Relaxed crystal structures

Tb4Sb3 (I-43d), relaxed in r2SCAN:
{"group": "I-43d", "cell": {"a": 9.214}, "sites": [["Tb", "16c", 0.0714, 0.0714, 0.0714], ["Sb", "12a", 0.375, 0, 0.25]]}

La4Si3 (Cmcm), relaxed in r2SCAN:
{"group": "Cmcm", "cell": {"a": 4.576, "b": 11.341, "c": 14.818}, "sites": [["La", "4a", 0, 0, 0], ["La", "4c", 0, 0.0298, 0.25], ["La", "8f", 0, 0.3042, 0.1062], ["Si", "4c", 0, 0.7434, 0.25], ["Si", "8f", 0, 0.611, 0.1135]]}

La4Si3 (I4/mmm), relaxed in r2SCAN:
{"group": "I4/mmm", "cell": {"a": 6.171, "c": 12.305}, "sites": [["Si", "2b", 0, 0, 0.5], ["Si", "4d", 0, 0.5, 0.25], ["La", "4c", 0, 0.5, 0], ["La", "4e", 0, 0, 0.2543]]}
